Relaxed surfaces of NaTe4Ni20Ta4Cu4 (P4/mmm)

Miller indices refer to the conventional cell with roughly a = 5.2 Å, c = 17.9 Å. A slab's termination, or an adsorbate's site, needn't be the most stable one. Unless it was free, the lattice is the bulk crystal's, which may come from another functional.

A (101) slab (12 Cu, 3 Na, 60 Ni, 12 Ta and 12 Te atoms), relaxed in r2SCAN+rVV10 with the first 40 atoms held:
99
Lattice="5.1563 0 0 0 18.7672 0 0 0 29.5681" pbc="T T F"
Ni 2.578 12.63 12.034
Ta 0 12.661 12.043
Ni 1.289 17.911 12.202
Ni 3.867 17.911 12.202
Te 0 4.555 12.408
Ni 1.291 10.57 12.788
Ni 3.865 10.57 12.788
Cu 0 15.934 12.978
Cu 2.578 15.934 12.978
Ni 1.291 2.53 13.168
Ni 3.865 2.53 13.168
Te 0 8.546 13.548
Ni 1.289 13.956 13.754
Ni 3.867 13.956 13.754
Ta 0 0.44 13.913
Ni 2.578 0.471 13.922
Ni 0 11.922 14.513
Ta 2.578 11.953 14.522
Ni 1.289 17.203 14.681
Ni 3.867 17.203 14.681
Te 2.578 3.846 14.887
Ni 1.291 9.863 15.263
Ni 3.865 9.863 15.263
Na 0 5.842 15.457
Cu 0 15.226 15.457
Cu 2.578 15.226 15.457
Ni 1.291 1.821 15.651
Ni 3.865 1.821 15.651
Te 2.578 7.838 16.027
Ni 1.289 13.248 16.233
Ni 3.867 13.248 16.233
Ni 0 18.53 16.401
Ta 2.578 18.498 16.392
Ta 0 11.244 17.001
Ni 2.578 11.213 16.992
Ni 1.289 16.495 17.16
Ni 3.867 16.495 17.16
Te 0 3.138 17.366
Ni 1.291 9.154 17.746
Ni 3.865 9.154 17.746
Te 0 2.637 6.341
Ni 1.366 13.514 7.489
Ni 3.79 13.514 7.489
Te 0 11.472 7.953
Cu 0 17.431 8.035
Ni 1.318 3.688 8.141
Ni 3.838 3.688 8.141
Cu 2.578 17.369 8.13
Na 0 6.358 8.309
Ni 1.24 15.456 8.842
Ni 3.916 15.456 8.842
Ta 0 1.714 8.923
Ni 2.578 1.769 9.054
Te 2.578 5.217 9.612
Ni 0 13.449 9.61
Ta 2.578 13.442 9.568
Ni 1.271 18.561 9.767
Ni 3.885 18.561 9.767
Ni 1.261 11.359 10.263
Ni 3.896 11.359 10.263
Cu 2.578 16.598 10.516
Ni 1.269 3.215 10.632
Ni 3.888 3.215 10.632
Cu 0 16.629 10.553
Te 2.578 9.372 10.911
Ni 1.297 14.669 11.324
Ni 3.859 14.669 11.324
Ta 2.578 1.15 11.416
Ni 0 1.187 11.463
Cu 0 14.529 17.895
Cu 2.578 14.512 17.888
Ni 1.303 1.12 18.172
Ni 3.853 1.12 18.172
Te 0 7.084 18.642
Ni 1.294 12.567 18.67
Ni 3.862 12.567 18.67
Ni 2.578 17.821 18.84
Ta 0 17.801 18.932
Ni 0 10.555 19.456
Ta 2.578 10.6 19.509
Ni 1.311 15.76 19.571
Ni 3.845 15.76 19.571
Te 2.578 2.325 20.142
Ni 1.282 8.52 20.246
Ni 3.874 8.52 20.246
Cu 0 13.808 20.333
Na 0 4.303 20.398
Cu 2.578 13.796 20.422
Ni 1.261 0.295 20.679
Ni 3.895 0.295 20.679
Ni 1.267 11.888 21.194
Ni 3.889 11.888 21.194
Ta 2.578 17.035 21.25
Ni 0 17.074 21.323
Ta 0 9.886 21.801
Ni 2.578 9.988 21.895
Ni 1.275 15.098 21.944
Ni 3.881 15.098 21.944
Te 2.578 7.596 22.289

A (201) slab (16 Cu, 4 Na, 80 Ni, 16 Ta and 16 Te atoms), relaxed in r2SCAN+rVV10 with the first 45 atoms held:
132
Lattice="5.1563 0 0 0 36.4565 0 0 0 25.1089" pbc="T T F"
Ni 1.291 4.61 11.031
Ni 3.865 4.61 11.031
Ni 1.291 22.838 11.034
Ni 3.865 22.838 11.034
Ni 0 14.097 11.086
Ta 2.578 14.129 11.09
Ni 2.578 32.326 11.086
Ta 0 32.357 11.09
Cu 0 17.499 11.572
Cu 2.578 17.499 11.572
Cu 0 35.727 11.572
Cu 2.578 35.727 11.572
Ta 0 2.641 12.053
Ni 2.578 2.672 12.058
Ni 1.291 12.16 12.109
Ni 3.865 12.16 12.109
Ni 0 20.901 12.058
Ta 2.578 20.869 12.053
Ni 1.291 30.388 12.113
Ni 3.865 30.388 12.113
Te 2.578 6.148 12.554
Ni 1.289 15.645 12.609
Ni 3.867 15.645 12.609
Te 0 24.376 12.554
Ni 1.289 33.874 12.609
Ni 3.867 33.874 12.609
Na 0 8.203 12.848
Ni 1.289 0.76 13.087
Ni 3.867 0.76 13.087
Te 2.578 10.257 13.142
Ni 1.289 18.988 13.087
Ni 3.867 18.988 13.087
Te 0 28.485 13.142
Ni 1.291 4.245 13.587
Ni 3.865 4.245 13.587
Ni 2.578 13.733 13.638
Ta 0 13.764 13.643
Ni 1.291 22.474 13.583
Ni 3.865 22.474 13.583
Ni 0 31.961 13.638
Ta 2.578 31.993 13.643
Cu 0 17.134 14.124
Cu 2.578 17.134 14.124
Cu 0 35.363 14.124
Cu 2.578 35.363 14.124
Na 0 4.756 5.834
Te 2.578 3.197 6.595
Te 2.578 12.444 7.392
Te 0 30.665 7.389
Ni 1.292 16.373 7.662
Ni 3.864 16.373 7.662
Ni 1.223 22.108 7.682
Ni 3.934 22.108 7.682
Ni 1.289 34.596 7.665
Ni 3.868 34.596 7.665
Ni 1.244 1.553 8.044
Ni 3.912 1.553 8.044
Ni 1.328 19.74 8.081
Ni 3.828 19.74 8.081
Ni 1.297 4.576 8.331
Ni 3.859 4.576 8.331
Ta 0 14.543 8.562
Ni 2.578 14.556 8.574
Ni 0 32.774 8.577
Ta 2.578 32.765 8.575
Te 2.578 23.79 8.947
Cu 2.578 36.171 8.937
Cu 0 17.924 8.951
Cu 2.578 17.877 9.076
Cu 0 36.132 9.053
Te 0 6.262 9.511
Ni 1.291 12.578 9.548
Ni 3.865 12.578 9.548
Ta 0 21.217 9.545
Ni 1.291 30.798 9.544
Ni 3.865 30.798 9.544
Ni 0 2.949 9.596
Ta 2.578 2.912 9.598
Ni 2.578 21.224 9.572
Ni 1.261 16.024 10.089
Ni 3.895 16.024 10.089
Ni 1.315 34.262 10.084
Ni 3.842 34.262 10.084
Na 0 26.721 10.316
Te 2.578 28.861 10.433
Te 0 10.673 10.458
Ni 1.291 1.07 10.585
Ni 3.865 1.07 10.585
Ni 1.276 19.326 10.571
Ni 3.88 19.326 10.571
Ni 0 2.271 14.601
Ta 0 20.47 14.618
Ni 2.578 20.512 14.616
Ta 2.578 2.257 14.656
Ni 1.297 11.799 14.712
Ni 3.859 11.799 14.712
Ni 1.292 30.022 14.718
Ni 3.864 30.022 14.718
Ni 1.296 15.334 15.147
Ni 3.86 15.334 15.147
Ni 1.28 33.56 15.144
Ni 3.876 33.56 15.144
Te 2.578 23.932 15.32
Te 0 5.62 15.371
Na 0 26.073 15.475
Ni 1.259 0.312 15.632
Ni 3.897 0.312 15.632
Ni 1.332 18.557 15.623
Ni 3.824 18.557 15.623
Te 0 10.02 16.061
Ni 0 13.487 16.145
Ta 2.578 13.485 16.092
Te 2.578 28.208 16.123
Ta 0 31.71 16.091
Ni 2.578 31.718 16.147
Ni 1.304 3.713 16.237
Ni 3.853 3.713 16.237
Ni 1.296 21.989 16.203
Ni 3.861 21.989 16.203
Cu 0 16.789 16.6
Cu 2.578 34.989 16.608
Cu 2.578 16.728 16.698
Cu 0 34.949 16.706
Ta 0 1.819 16.995
Ta 2.578 20.069 17.032
Ni 2.578 1.803 17.058
Ni 0 19.941 17.067
Ni 1.315 11.758 17.217
Ni 3.842 11.758 17.217
Ni 1.266 29.992 17.224
Ni 3.89 29.992 17.224
Te 0 21.915 18.429
